Relaxed structures from a DFT study of gaseous BCl(OH); name: chloro(hydroxo)boron

They can include metastable forms and fragments. An ion may have rearranged or come apart. Learned potentials proposed many of the starting structures.

The neutral form of BCl(OH) (1 B, 1 Cl, 1 H and 1 O atoms, doublet), relaxed in ωB97X-D3(BJ):
4
pbc="F F F"
B 0.137 0.182 -0.506
Cl -0.636 -0.889 -1.646
O 0.013 0.023 0.819
H 0.487 0.683 1.334

The cation of BCl(OH) (1 B, 1 Cl, 1 H and 1 O atoms, charge +1, singlet), relaxed in ωB97X-D3(BJ):
4
pbc="F F F"
B 0.379 0.193 0.036
Cl 1.679 1.066 0.456
O -0.574 -0.507 -0.359
H -1.483 -0.752 -0.133

The anion of BCl(OH) (1 B, 1 Cl, 1 H and 1 O atoms, charge -1, singlet), relaxed in ωB97X-D3(BJ):
4
pbc="F F F"
B 0.277 0.131 -1.842
Cl -0.575 0 2.018
O 0.333 -0.084 -0.608
H -0.035 -0.047 0.433
